Relaxed point defects in SrGeN2 (P21/c)

Each is one defect in a periodic cell, named by the atoms that it adds and removes. Nearby atoms may have rearranged, and its site needn't be the most stable one. Unless it was free, the lattice is the bulk crystal's, which may come from another functional.

One interstitial N atom (Ge12N25Sr12, charge +4, atomic moments summing to 0.7 μB), loosely relaxed in r2SCAN+rVV10:
49
Lattice="-8.0474 0 5.0399 2.1294 7.811 -5.1595 -3.7887 -7.811 -5.2791" pbc="T T T"
Sr -3.893 -0.755 -7.002
Sr -2.473 3.057 -6.196
Ge -7.099 -0.999 -5.914
N -2.074 0.51 -5.551
N -8.254 -2.128 -5.015
N -5.509 -0.44 -5.02
Ge -6.322 1.275 -5.004
N -4.207 -5.076 -4.857
N -2.182 5.23 -4.899
N -2.275 -2.546 -4.798
Ge -0.481 1.035 -4.705
Sr -4.966 -2.71 -4.436
Sr 0.831 4.633 -4.26
Sr -9.207 0.243 -3.743
N -4.012 -5.109 -3.626
N -8.785 -4.567 -3.459
Sr -3.63 0.787 -3.519
Ge -8.157 -2.76 -3.287
N -6.673 1.332 -3.147
Ge -2.263 5.003 -3.066
Ge -2.161 -2.55 -3.032
N -3.011 3.208 -2.958
N -6.269 -6.365 -2.916
N -0.371 1.417 -2.895
N -6.522 -3.201 -2.439
N -3.344 6.31 -2.397
Ge -7.294 -4.954 -2.34
N -9.403 -1.788 -2.339
N -3.398 -1.518 -2.291
N -6.671 4.475 -2.28
Ge -7.205 2.695 -2.161
Ge -1.353 2.77 -2.22
N -0.681 4.527 -2.104
Sr -6.089 -0.762 -1.725
Sr -10.251 -4.418 -1.349
N -9.994 -7.048 -0.801
Sr -4.439 3.337 -0.824
Ge -9.314 -1.223 -0.596
N -7.532 -5.11 -0.498
N -7.803 2.523 -0.502
Ge -3.393 -1.186 -0.45
N -4.103 0.633 -0.43
N -1.466 2.301 -0.27
N -7.697 -0.679 0.25
N -1.767 -0.701 0.422
Ge -2.585 0.978 0.616
Sr -7.058 -3.086 0.821
Sr -5.745 0.757 1.634
Sr -8.16 -0.693 3.434

One interstitial N atom (Ge12N25Sr12, charge -2, atomic moments summing to 0.7 μB), loosely relaxed in r2SCAN+rVV10:
49
Lattice="-8.0474 0 5.0399 2.1294 7.811 -5.1595 -3.7887 -7.811 -5.2791" pbc="T T T"
Sr -1.48 0.817 -8.613
Sr -4.121 -0.701 -6.971
Sr -2.521 3.2 -6.182
N -1.954 0.719 -5.876
Ge -7.241 -1.086 -5.77
N -8.009 0.695 -5.772
N -5.15 2.295 -5.566
N -8.112 -2.55 -5.054
N -3.072 -1.786 -4.957
Ge -0.445 1.132 -4.873
Ge -6.405 1.181 -4.797
N -5.733 -0.61 -4.744
Sr -5.2 -3.15 -4.38
Sr 0.887 4.757 -4.292
Sr -3.499 0.641 -3.814
Ge -2.285 -2.666 -3.36
Ge -8.259 -2.799 -3.201
N -9.008 -4.582 -3.113
N -3.141 -4.392 -3.106
N -3.131 3.301 -3.072
Ge -2.303 5.049 -3.119
N -6.289 -6.233 -3.02
N -0.644 1.365 -3.02
N -6.581 1.513 -2.988
N -9.332 -1.473 -2.554
N -3.12 -1.307 -2.302
Ge -7.471 2.959 -2.258
N -0.701 4.505 -2.29
N -3.164 6.475 -2.318
Ge -7.406 -5.03 -2.189
N -6.674 -3.232 -2.244
Ge -1.525 2.756 -2.229
N -6.639 4.648 -2.244
Sr -6.111 -0.692 -1.852
Sr -10.711 -4.554 -1.086
Sr -4.702 3.113 -1.053
Ge -9.372 -1.272 -0.685
Ge -3.364 -1.078 -0.505
N -4.208 0.656 -0.366
N -1.609 2.491 -0.4
N -7.533 2.589 -0.432
N -9.265 -3.053 0.058
N -4.354 -2.444 0.218
N -7.71 -0.589 0.159
N -1.793 -0.572 0.464
Ge -2.57 1.185 0.464
Sr -7.081 -3.127 0.781
Sr -5.856 0.794 1.62
Sr -8.415 -0.71 3.357

One interstitial Sr atom (Ge12N24Sr13, charge +2), loosely relaxed in r2SCAN+rVV10:
49
Lattice="-8.0474 0 5.0399 2.1294 7.811 -5.1595 -3.7887 -7.811 -5.2791" pbc="T T T"
Sr -1.42 0.821 -8.742
Sr -4.182 -0.469 -7.667
Sr -2.461 3.112 -6.023
Ge -7.167 -1.149 -5.744
N -7.951 0.625 -5.694
N -5.171 2.194 -5.591
N -2.147 0.377 -5.534
Sr -3.723 -1.513 -5.138
N -8.077 -2.587 -5.047
Ge -0.532 1.048 -4.714
Ge -6.374 1.094 -4.725
N -5.803 -0.712 -4.541
Sr 0.858 4.67 -4.35
Sr -5.417 -3.638 -4.027
Sr -3.598 1.045 -3.376
N -6.257 -5.981 -3.243
N -9.063 -4.588 -3.152
Ge -8.317 -2.806 -3.213
Ge -2.292 5.158 -3.159
N -3.091 -4.494 -3.064
Ge -2.16 -2.822 -3.075
N -3.041 3.423 -3.075
N -0.619 1.404 -2.922
N -6.355 1.539 -2.924
N -9.324 -1.415 -2.567
N -3.216 -1.382 -2.542
N -3.088 6.591 -2.317
Ge -7.484 -5.049 -2.179
Ge -7.459 2.785 -2.183
Ge -1.394 2.919 -2.232
N -0.647 4.694 -2.239
N -6.857 -3.241 -2.055
N -6.614 4.541 -2.121
Sr -6.07 -0.785 -1.891
Sr -10.585 -4.744 -1.082
Sr -4.677 3.217 -1.071
Ge -9.081 -1.206 -0.759
Ge -3.331 -1.066 -0.672
N -4.087 0.719 -0.627
N -1.378 2.502 -0.451
N -7.853 2.544 -0.418
N -9.686 -2.724 0.161
N -4.308 -2.38 0.155
N -7.569 -0.556 0.155
Ge -2.491 1.248 0.239
N -1.781 -0.549 0.318
Sr -7.211 -3.237 0.703
Sr -5.78 0.804 1.433
Sr -8.199 -0.703 3.343

One interstitial Sr atom (Ge12N24Sr13, charge +3, atomic moments summing to 0.7 μB), loosely relaxed in r2SCAN+rVV10:
49
Lattice="-8.0474 0 5.0399 2.1294 7.811 -5.1595 -3.7887 -7.811 -5.2791" pbc="T T T"
Sr -1.441 0.825 -8.742
Sr -4.161 -0.478 -7.69
Sr -2.454 3.11 -6.014
Ge -7.174 -1.143 -5.765
N -7.959 0.626 -5.693
N -5.13 2.128 -5.613
N -2.15 0.374 -5.535
Sr -3.727 -1.535 -5.143
N -8.007 -2.589 -5.003
Ge -0.541 1.04 -4.704
Ge -6.399 1.113 -4.733
N -5.803 -0.685 -4.546
Sr 0.861 4.668 -4.347
Sr -5.419 -3.65 -3.996
Sr -3.588 1.045 -3.375
N -6.256 -5.984 -3.246
Ge -8.324 -2.808 -3.182
Ge -2.289 5.164 -3.174
N -9.066 -4.589 -3.144
N -3.086 -4.503 -3.055
Ge -2.166 -2.828 -3.07
N -3.046 3.433 -3.093
N -0.627 1.408 -2.916
N -6.333 1.57 -2.945
N -9.341 -1.417 -2.567
N -3.222 -1.388 -2.547
N -0.648 4.69 -2.255
N -3.067 6.599 -2.317
Ge -7.484 -5.058 -2.194
Ge -7.462 2.786 -2.17
Ge -1.41 2.922 -2.241
N -6.611 4.534 -2.119
N -6.871 -3.251 -2.013
Sr -6.064 -0.783 -1.852
Sr -10.621 -4.741 -1.1
Sr -4.653 3.226 -1.062
Ge -9.091 -1.202 -0.761
Ge -3.327 -1.061 -0.68
N -4.089 0.722 -0.636
N -1.404 2.533 -0.452
N -7.813 2.515 -0.405
N -4.317 -2.365 0.147
N -9.69 -2.724 0.162
N -7.578 -0.569 0.162
Ge -2.495 1.249 0.228
N -1.774 -0.542 0.302
Sr -7.215 -3.231 0.712
Sr -5.78 0.812 1.422
Sr -8.214 -0.696 3.322

One interstitial Ge atom (Ge13N24Sr12, charge +4), loosely relaxed in r2SCAN+rVV10:
49
Lattice="-8.0474 0 5.0399 2.1294 7.811 -5.1595 -3.7887 -7.811 -5.2791" pbc="T T T"
Sr -1.334 0.744 -8.941
Sr -4.002 -0.665 -7.399
Sr -2.5 2.995 -6.081
Ge -6.929 -1.123 -5.895
N -7.695 0.604 -5.8
N -5.259 2.499 -5.587
N -2.341 0.32 -5.28
N -7.9 -2.394 -5.039
N -2.418 -2.464 -4.909
N -5.252 -0.646 -4.886
Ge -6.209 1.167 -4.836
Ge -0.568 0.967 -4.568
Ge -3.473 -0.981 -4.432
Sr 0.827 4.587 -4.419
Sr -5.242 -3.486 -4.159
N -8.981 -4.491 -3.269
Ge -2.168 5.116 -3.254
Ge -8.241 -2.713 -3.242
N -6.226 -6.113 -3.107
N -3.072 -4.634 -3.06
Ge -2.278 -2.956 -3.036
N -6.389 1.335 -3.003
Sr -3.795 1.293 -3.008
N -3.043 3.464 -3.05
N -0.552 1.367 -2.808
N -3.26 -1.394 -2.551
N -9.32 -1.379 -2.548
N -0.566 4.567 -2.382
N -2.955 6.549 -2.431
Ge -7.408 -4.97 -2.253
N -6.766 -3.171 -2.151
Ge -7.422 2.623 -2.217
Ge -1.404 2.886 -2.209
N -6.632 4.435 -2.236
Sr -6.153 -0.806 -1.715
Sr -10.573 -4.654 -1.186
Sr -4.581 3.347 -0.868
Ge -9.263 -1.241 -0.75
Ge -3.358 -1.027 -0.603
N -4.128 0.72 -0.502
N -7.843 2.341 -0.45
N -1.504 2.52 -0.422
N -4.305 -2.446 0.048
N -7.792 -0.735 0.281
N -1.762 -0.587 0.293
Ge -2.491 1.215 0.371
Sr -7.084 -3.164 0.764
Sr -5.736 0.857 1.559
Sr -8.164 -0.806 3.345

One interstitial Ge atom (Ge13N24Sr12, charge +2), loosely relaxed in r2SCAN+rVV10:
49
Lattice="-8.0474 0 5.0399 2.1294 7.811 -5.1595 -3.7887 -7.811 -5.2791" pbc="T T T"
Sr -1.423 0.787 -8.855
Sr -4.076 -0.634 -7.381
Sr -2.539 3.088 -6.082
Ge -7.007 -1.087 -5.796
N -7.837 0.639 -5.718
N -5.182 2.368 -5.581
N -0.054 2.45 -5.465
N -2.392 0.101 -5.31
N -7.914 -2.493 -5.045
Ge -6.322 1.226 -4.751
N -5.495 -0.527 -4.708
Ge -3.736 -1.323 -4.624
Ge -0.655 0.939 -4.639
Sr 0.825 4.597 -4.393
Sr -5.38 -3.624 -4.131
N -6.284 -6.114 -3.16
N -9.048 -4.553 -3.228
Ge -8.291 -2.765 -3.238
Sr -3.685 1.133 -3.236
Ge -2.24 5.121 -3.217
N -3.108 -4.563 -3.086
Ge -2.169 -2.917 -3.126
N -3.084 3.437 -3.042
N -0.741 1.287 -2.868
N -6.404 1.482 -2.914
N -9.315 -1.397 -2.553
N -3.211 -1.417 -2.599
N -0.622 4.546 -2.391
N -2.986 6.57 -2.348
Ge -7.476 -5.029 -2.216
Ge -1.442 2.852 -2.222
N -6.822 -3.229 -2.13
Ge -7.518 2.713 -2.146
N -6.689 4.47 -2.039
Sr -6.143 -0.806 -1.862
Sr -10.65 -4.581 -1.097
Sr -4.646 3.275 -0.999
Ge -9.197 -1.332 -0.718
Ge -3.371 -1.089 -0.672
N -4.127 0.688 -0.602
N -1.448 2.428 -0.437
N -4.411 -2.396 0.088
N -7.657 -0.577 0.128
N -9.509 -2.863 0.211
N -1.809 -0.624 0.313
Ge -2.531 1.17 0.319
Sr -7.129 -3.172 0.72
Sr -5.786 0.778 1.476
Sr -8.208 -0.787 3.38

One interstitial Ge atom (Ge13N24Sr12, charge +3, atomic moments summing to 0.7 μB), loosely relaxed in r2SCAN+rVV10:
49
Lattice="-8.0474 0 5.0399 2.1294 7.811 -5.1595 -3.7887 -7.811 -5.2791" pbc="T T T"
Sr -1.431 0.777 -8.862
Sr -4.091 -0.643 -7.389
Sr -2.545 3.061 -6.058
Ge -6.976 -1.124 -5.82
N -7.813 0.59 -5.703
N -5.25 2.395 -5.588
N 0.031 2.414 -5.444
N -2.38 0.17 -5.331
N -7.879 -2.505 -5.044
N -1.835 -2.698 -4.849
N -5.416 -0.599 -4.753
Ge -6.3 1.175 -4.761
Ge -3.565 -1.241 -4.583
Ge -0.635 0.947 -4.598
Sr 0.824 4.603 -4.393
Sr -5.334 -3.558 -4.131
N -6.272 -6.124 -3.155
N -9.041 -4.553 -3.248
Ge -8.278 -2.774 -3.249
Sr -3.71 1.171 -3.184
Ge -2.253 5.13 -3.241
N -3.105 3.458 -3.06
N -3.1 -4.603 -3.04
Ge -2.218 -2.952 -3.028
N -6.377 1.431 -2.926
N -0.78 1.291 -2.836
N -9.31 -1.4 -2.58
N -3.267 -1.441 -2.608
N -0.63 4.564 -2.391
N -2.99 6.577 -2.373
Ge -7.467 -5.033 -2.239
Ge -1.461 2.883 -2.214
N -6.825 -3.235 -2.123
Ge -7.488 2.653 -2.144
N -6.659 4.444 -2.089
Sr -6.128 -0.842 -1.84
Sr -10.628 -4.672 -1.145
Sr -4.634 3.281 -0.964
Ge -9.191 -1.269 -0.77
Ge -3.375 -1.057 -0.656
N -4.115 0.71 -0.596
N -1.449 2.475 -0.426
N -4.404 -2.391 0.064
N -7.688 -0.625 0.172
N -1.798 -0.614 0.288
Ge -2.51 1.194 0.318
Sr -7.227 -3.196 0.732
Sr -5.755 0.785 1.443
Sr -8.163 -0.784 3.383

One interstitial Ge atom (Ge13N24Sr12, charge +1, atomic moments summing to 0.6 μB), loosely relaxed in r2SCAN+rVV10:
49
Lattice="-8.0474 0 5.0399 2.1294 7.811 -5.1595 -3.7887 -7.811 -5.2791" pbc="T T T"
Sr -1.398 0.811 -8.816
Sr -4.113 -0.599 -7.478
Sr -2.548 3.063 -6.071
Ge -7.053 -1.108 -5.822
N -7.866 0.634 -5.741
N -5.214 2.372 -5.563
N -0.023 2.472 -5.499
N -2.359 0.152 -5.382
N -7.938 -2.53 -5.062
Ge -3.753 -1.445 -4.927
Ge -6.333 1.184 -4.766
N -5.532 -0.579 -4.748
Ge -0.624 0.955 -4.681
Sr 0.845 4.585 -4.394
Sr -5.402 -3.621 -4.117
Sr -3.645 0.97 -3.275
N -9.058 -4.548 -3.199
Ge -8.291 -2.761 -3.247
Ge -2.269 5.059 -3.2
N -6.247 -6.023 -3.131
N -3.134 -4.492 -3.082
Ge -2.225 -2.809 -3.111
N -3.094 3.351 -3.047
N -0.64 1.298 -2.9
N -6.474 1.439 -2.934
N -9.322 -1.401 -2.589
N -0.634 4.502 -2.427
N -3.035 6.522 -2.369
N -2.938 -1.275 -2.34
Ge -7.488 -5.001 -2.189
Ge -7.517 2.76 -2.194
Ge -1.435 2.805 -2.238
N -6.835 -3.203 -2.11
N -6.651 4.458 -2.099
Sr -6.066 -0.813 -1.848
Sr -10.663 -4.538 -1.077
Sr -4.658 3.221 -1.03
Ge -9.193 -1.304 -0.759
Ge -3.335 -1.086 -0.538
N -4.14 0.689 -0.491
N -1.423 2.41 -0.442
N -4.405 -2.426 0.121
N -7.635 -0.565 0.078
N -9.522 -2.805 0.22
Ge -2.529 1.205 0.368
N -1.79 -0.581 0.46
Sr -7.162 -3.162 0.752
Sr -5.851 0.786 1.537
Sr -8.326 -0.784 3.409

N in place of one Sr atom (Ge12N25Sr11, charge +1), loosely relaxed in r2SCAN+rVV10:
48
Lattice="-8.0474 0 5.0399 2.1294 7.811 -5.1595 -3.7887 -7.811 -5.2791" pbc="T T T"
Sr -3.925 -0.627 -7.049
Sr -2.369 3.184 -6.369
Ge -7.087 -1.291 -5.725
N -2.081 0.685 -5.595
N -2.046 -2.432 -5.177
N -7.645 -2.873 -5.103
N -5.557 -0.573 -4.894
Ge -0.44 1.255 -4.755
N -8.205 0.087 -4.718
Ge -6.338 1.092 -4.576
Sr -5.058 -3.22 -4.427
Sr 0.725 4.61 -4.191
N -8.648 -0.005 -3.47
Sr -3.474 0.798 -3.463
Ge -8.153 -2.905 -3.373
N -2.993 -4.447 -3.311
Ge -2.228 -2.703 -3.296
N -9.191 -4.444 -3.177
N -6.743 -6.428 -3.083
N -3.125 3.368 -3.091
Ge -2.436 5.164 -3.106
N -0.51 1.516 -2.922
N -8.905 -1.161 -2.842
N -6.169 1.551 -2.839
N -3.325 -1.49 -2.436
Ge -7.436 2.842 -2.389
N -6.592 4.61 -2.438
N -3.417 6.579 -2.272
Ge -7.61 -5.081 -2.246
N -6.732 -3.35 -2.21
N -0.84 4.689 -2.155
Ge -1.521 2.888 -2.149
Sr -6.02 -0.811 -1.857
Sr -4.73 3.073 -1.136
Sr -10.646 -4.787 -0.926
Ge -9.237 -0.943 -0.741
Ge -3.358 -1.134 -0.584
N -4.017 0.66 -0.621
N -7.769 2.69 -0.577
N -8.113 -5.343 -0.504
N -1.469 2.444 -0.356
N -7.63 -0.471 0.09
N -4.541 -2.333 0.213
N -1.796 -0.715 0.396
Ge -2.438 1.104 0.422
Sr -7.242 -3.176 0.599
Sr -5.606 0.73 1.363
Sr -8.284 -0.725 3.385

N in place of one Sr atom (Ge12N25Sr11, charge +3), loosely relaxed in r2SCAN+rVV10:
48
Lattice="-8.0474 0 5.0399 2.1294 7.811 -5.1595 -3.7887 -7.811 -5.2791" pbc="T T T"
N -2.702 -0.525 -9.523
N -1.888 -0.675 -8.681
Sr -4.041 -0.662 -6.853
Sr -2.563 2.996 -6.276
Ge -7.147 -1.125 -5.936
N -7.859 0.618 -5.932
N -5.322 2.459 -5.575
N -2.102 0.645 -5.409
Ge -1.411 -1.036 -5.216
N -2.286 -2.55 -4.974
N -1.855 5.19 -4.982
N -5.625 -0.685 -4.876
Ge -6.381 1.105 -4.88
Ge -0.411 1.186 -4.644
Sr -4.978 -3.107 -4.414
Sr 0.717 4.377 -4.32
Ge -8.131 -2.936 -3.537
Sr -3.751 0.88 -3.496
N -9.104 -4.458 -3.156
N -3.042 3.296 -3.158
N -3.135 -4.485 -3.06
Ge -2.255 -2.825 -3.085
N -6.286 1.517 -3.087
Ge -2.262 5.057 -3.145
N -6.646 -6.389 -2.985
N -0.316 1.595 -2.855
N -9.161 -0.993 -2.798
N -3.325 6.367 -2.491
N -6.699 -3.205 -2.393
N -2.916 -1.233 -2.4
Ge -7.46 2.706 -2.371
N -6.613 4.489 -2.321
Ge -7.526 -4.979 -2.18
Ge -1.486 2.843 -2.19
N -0.716 4.617 -2.156
Sr -6.543 -0.584 -1.902
Sr -4.727 3.164 -1.168
Sr -10.714 -4.84 -0.957
Ge -3.575 -1.158 -0.741
N -7.39 2.279 -0.566
N -4.015 0.587 -0.413
N -1.645 2.553 -0.364
N -4.478 5.362 0.031
N -7.766 -0.655 0.39
Ge -2.599 1.37 0.528
Sr -7.181 -3.19 0.794
Sr -5.698 0.803 1.654
Sr -8.231 -0.718 3.35

N in place of one Sr atom (Ge12N25Sr11, charge -1), loosely relaxed in r2SCAN+rVV10:
48
Lattice="-8.0474 0 5.0399 2.1294 7.811 -5.1595 -3.7887 -7.811 -5.2791" pbc="T T T"
N -1.531 -0.351 -8.48
Sr -3.928 -0.658 -7.125
Sr -2.532 2.967 -6.403
Ge -7.008 -1.064 -5.962
N -2.093 0.619 -5.492
N -2.146 -2.487 -4.95
N -2.226 5.102 -4.998
N -5.477 -0.582 -4.933
Ge -6.291 1.185 -4.865
Ge -0.433 1.13 -4.703
N 0.083 7.037 -4.593
Sr -4.993 -3.13 -4.483
Sr 0.725 4.54 -4.308
Ge -8.15 -2.758 -3.477
Sr -3.602 0.763 -3.507
N -9.122 -4.36 -3.192
N -3.059 -4.45 -3.164
Ge -2.28 -2.704 -3.079
Ge -2.257 4.936 -3.144
N -6.729 -6.351 -2.981
N -6.284 1.533 -3.04
N -3.081 3.22 -2.963
N -0.46 1.364 -2.863
N -9.139 -1.213 -2.675
N -6.645 -3.209 -2.451
N -3.101 6.411 -2.489
N -3.366 -1.414 -2.357
Ge -7.455 2.776 -2.36
N -6.645 4.594 -2.25
Ge -7.542 -4.914 -2.239
N -0.688 4.464 -2.153
Ge -1.48 2.701 -2.079
Sr -6.118 -0.681 -1.912
Sr -4.731 3.09 -1.027
Sr -10.624 -4.749 -0.91
N -9.865 -7.126 -0.805
Ge -9.327 -1.061 -0.597
Ge -3.519 -1.206 -0.512
N -4.225 0.592 -0.454
N -7.6 2.471 -0.528
N -7.568 -5.154 -0.425
N -1.576 2.349 -0.273
N -4.249 5.37 0.019
N -7.652 -0.597 0.108
Ge -2.603 1.055 0.541
Sr -7.162 -3.052 0.85
Sr -5.751 0.783 1.658
Sr -8.257 -0.546 3.948

N in place of one Sr atom (Ge12N25Sr11, charge -3), loosely relaxed in r2SCAN+rVV10:
48
Lattice="-8.0474 0 5.0399 2.1294 7.811 -5.1595 -3.7887 -7.811 -5.2791" pbc="T T T"
Sr -3.582 -0.537 -7.303
Sr -2.563 2.969 -6.242
Ge -6.985 -1.054 -5.981
N -8.142 -2.293 -5.198
N -2.128 0.489 -5.224
N -5.377 -0.584 -5.083
Ge -6.164 1.207 -4.996
N -2.194 5.135 -4.987
N -1.897 -2.683 -4.836
Ge -0.445 1.09 -4.598
Sr 0.637 4.465 -4.453
Sr -4.912 -3.052 -4.411
Ge -8.274 -2.571 -3.4
Sr -3.683 0.685 -3.392
N -3.115 -4.593 -3.159
N -9.176 -4.249 -3.172
N -6.257 1.563 -3.156
N -6.905 -6.385 -3.117
Ge -2.286 4.988 -3.139
N -9.176 0.275 -2.977
N -3.093 3.226 -2.997
Ge -2.169 -2.953 -2.932
N -0.348 1.531 -2.804
Ge -8.047 1.791 -2.578
N -6.661 -3.162 -2.542
N -3.296 6.345 -2.499
N -3.447 -1.629 -2.438
N -8.964 -1.067 -2.397
Ge -7.525 -4.842 -2.348
N -0.71 4.554 -2.165
Ge -1.506 2.786 -2.075
N -6.561 4.904 -2.071
Sr -6.263 -0.73 -1.845
Sr -5.021 3.13 -1.194
Sr -10.652 -4.76 -0.965
N -9.76 -7.07 -0.907
N -7.755 2.32 -0.714
Ge -3.489 -1.221 -0.62
N -4.226 0.578 -0.61
N -7.366 -5.161 -0.529
Ge -9.263 -1.139 -0.462
N -1.595 2.433 -0.273
N -7.602 -0.6 0.306
N -2.004 -0.731 0.442
Ge -2.641 1.087 0.417
Sr -7.274 -3.081 0.974
Sr -5.679 0.77 1.653
Sr -8.189 -0.562 3.836

N in place of one Sr atom (Ge12N25Sr11, charge -5), loosely relaxed in r2SCAN+rVV10:
48
Lattice="-8.0474 0 5.0399 2.1294 7.811 -5.1595 -3.7887 -7.811 -5.2791" pbc="T T T"
N -1.949 0.768 -8.189
Sr -3.898 -0.677 -7.026
Sr -2.418 2.841 -6.415
N -7.865 0.577 -5.98
Ge -7.131 -1.169 -5.909
N -5.35 -5.399 -5.474
N -2.16 0.544 -5.263
N -8.125 -2.483 -5.098
N -2.115 -2.506 -5.01
N -5.537 -0.628 -4.967
N -2.059 5.118 -4.982
Ge -6.392 1.121 -4.939
N 0.238 7.015 -4.733
Ge -0.482 1.033 -4.625
Sr -4.968 -3.12 -4.425
Ge -5.514 -6.836 -4.28
Sr 0.726 4.522 -4.343
Sr -3.759 0.746 -3.409
N -9.122 -4.424 -3.268
N -3.028 -4.38 -3.155
Ge -2.166 -2.715 -3.163
Ge -8.458 -2.437 -3.198
N -6.931 -6.505 -3.094
N -6.36 1.452 -3.118
Ge -2.251 4.911 -3.148
N -9.431 -0.448 -2.867
N -3.057 3.178 -2.919
N -0.342 1.446 -2.808
N -3.25 6.283 -2.458
Ge -7.489 -4.89 -2.386
N -6.369 -3.408 -2.396
Ge -7.441 2.728 -2.377
N -3.002 -1.321 -2.338
N -6.525 4.466 -2.321
N -0.692 4.475 -2.124
Ge -1.449 2.689 -2.018
Sr -6.338 -0.768 -1.931
Sr -10.528 -4.75 -1.034
Ge -9.293 -1.112 -0.871
Sr -4.555 2.975 -0.774
N -4.536 0.442 -0.689
N -7.675 2.389 -0.55
N -7.724 -5.209 -0.532
Ge -3.483 -1.048 -0.534
N -7.698 -0.666 0.248
Sr -7.143 -3.145 0.712
Sr -5.618 0.72 1.589
Sr -8.288 -0.78 3.51

N in place of one Sr atom (Ge12N25Sr11, charge +2, atomic moments summing to 0.7 μB), loosely relaxed in r2SCAN+rVV10:
48
Lattice="-8.0474 0 5.0399 2.1294 7.811 -5.1595 -3.7887 -7.811 -5.2791" pbc="T T T"
N -2.578 -0.549 -9.44
N -2.017 -0.505 -8.345
Sr -4.152 -0.66 -6.819
Sr -2.548 2.93 -6.373
Ge -7.173 -1.105 -5.895
N -7.863 0.642 -5.921
Ge -1.338 -1.052 -5.579
N -5.383 2.511 -5.616
N -2.099 0.637 -5.481
N -2.276 -2.481 -5.036
N -1.912 5.139 -4.964
Ge -6.384 1.147 -4.87
N -5.664 -0.67 -4.804
Ge -0.428 1.14 -4.705
Sr -5.033 -3.148 -4.422
Sr 0.701 4.408 -4.324
Sr -3.682 0.859 -3.552
Ge -8.273 -2.826 -3.483
N -9.115 -4.479 -3.22
Ge -2.239 -2.755 -3.178
N -3.105 -4.433 -3.125
N -6.261 1.573 -3.079
N -3.067 3.276 -3.073
Ge -2.269 5.016 -3.108
N -6.509 -6.314 -2.927
N -0.359 1.517 -2.902
N -9.257 -1.269 -2.644
N -3.214 6.417 -2.452
N -6.767 -3.162 -2.412
N -2.985 -1.247 -2.38
Ge -7.451 2.774 -2.383
N -6.615 4.549 -2.354
Ge -7.535 -4.942 -2.24
Ge -1.467 2.784 -2.178
N -0.708 4.565 -2.151
Sr -6.473 -0.604 -1.994
Sr -4.719 3.118 -1.089
Sr -10.686 -4.79 -0.966
Ge -3.594 -1.201 -0.702
N -7.449 2.339 -0.577
N -1.558 2.473 -0.357
N -3.926 0.544 -0.29
N -4.491 5.365 0.027
N -7.735 -0.656 0.231
Ge -2.419 1.248 0.602
Sr -7.167 -3.16 0.77
Sr -5.733 0.797 1.644
Sr -8.27 -0.713 3.413

N in place of one Sr atom (Ge12N25Sr11, charge -2, atomic moments summing to 0.7 μB), loosely relaxed in r2SCAN+rVV10:
48
Lattice="-8.0474 0 5.0399 2.1294 7.811 -5.1595 -3.7887 -7.811 -5.2791" pbc="T T T"
Sr -3.862 -0.641 -7.193
Sr -2.61 3.046 -6.235
Ge -7.039 -1.051 -5.933
N -2.139 0.564 -5.399
N -8.176 -2.335 -5.209
N -5.433 -0.587 -5.019
Ge -6.209 1.208 -4.952
N -2.21 5.183 -4.983
N -2.023 -2.632 -4.871
Ge -0.472 1.107 -4.625
Sr 0.661 4.513 -4.456
Sr -4.931 -3.071 -4.411
Ge -8.266 -2.662 -3.424
Sr -3.64 0.711 -3.428
N -9.184 -4.305 -3.175
N -6.841 -6.388 -3.085
N -3.105 -4.622 -3.144
N -6.199 1.625 -3.123
Ge -2.304 4.998 -3.145
N -8.481 0.015 -3.014
N -3.111 3.25 -3.014
Ge -2.196 -2.929 -2.946
N -0.454 1.484 -2.825
N -6.678 -3.183 -2.53
Ge -7.926 1.899 -2.487
N -3.239 6.393 -2.466
N -3.451 -1.608 -2.422
N -9.021 -1.122 -2.44
Ge -7.537 -4.881 -2.324
N -0.718 4.551 -2.178
Ge -1.532 2.795 -2.08
N -6.574 4.891 -2.116
Sr -6.192 -0.739 -1.868
Sr -4.987 3.139 -1.184
Sr -10.673 -4.765 -0.977
N -9.812 -7.072 -0.862
N -7.703 2.349 -0.659
Ge -3.469 -1.19 -0.599
N -4.204 0.6 -0.59
N -7.415 -5.171 -0.51
Ge -9.321 -1.111 -0.472
N -1.6 2.454 -0.275
N -7.659 -0.597 0.262
Ge -2.617 1.099 0.434
N -1.968 -0.712 0.463
Sr -7.299 -3.088 0.948
Sr -5.691 0.78 1.632
Sr -8.218 -0.58 3.75

N in place of one Sr atom (Ge12N25Sr11, charge -4, atomic moments summing to 0.7 μB), loosely relaxed in r2SCAN+rVV10:
48
Lattice="-8.0474 0 5.0399 2.1294 7.811 -5.1595 -3.7887 -7.811 -5.2791" pbc="T T T"
N -2.07 0.742 -8.08
N -1.724 -0.552 -7.831
Sr -4.079 -0.724 -6.908
Sr -2.343 2.934 -6.392
N -7.935 0.518 -5.873
Ge -7.171 -1.218 -5.842
N -2.091 -2.418 -5.155
N -2.11 0.673 -5.233
N -7.951 -2.646 -5.01
N -2.149 5.214 -4.991
N -5.594 -0.664 -4.861
Ge -6.453 1.061 -4.842
Ge -0.418 1.173 -4.634
Sr -5.052 -3.167 -4.426
Ge -5.513 -6.871 -4.334
Sr 0.86 4.629 -4.206
Sr -3.768 0.801 -3.448
N -3.003 -4.37 -3.262
Ge -2.18 -2.675 -3.293
N -9.073 -4.495 -3.151
Ge -2.276 4.944 -3.157
N -6.935 -6.616 -3.141
Ge -8.193 -2.708 -3.101
N -6.422 1.434 -3.036
N -3.045 3.197 -2.952
N -0.261 1.528 -2.814
N -6.516 4.535 -2.464
N -6.438 -3.511 -2.366
N -3.096 -1.348 -2.432
Ge -7.424 2.817 -2.391
N -3.272 6.295 -2.403
Ge -7.47 -5.085 -2.296
N -0.718 4.521 -2.119
Ge -1.438 2.723 -2.039
Sr -6.218 -0.791 -1.937
Sr -10.562 -4.799 -0.99
Ge -9.297 -0.926 -0.862
Sr -4.557 2.951 -0.843
N -4.481 0.469 -0.725
Ge -3.449 -1.039 -0.595
N -7.665 -5.343 -0.455
N -7.688 2.581 -0.547
N -1.544 2.394 -0.218
N -7.663 -0.554 0.161
N -1.83 -0.798 0.301
Sr -7.139 -3.126 0.603
Sr -5.6 0.667 1.536
Sr -8.279 -0.743 3.378
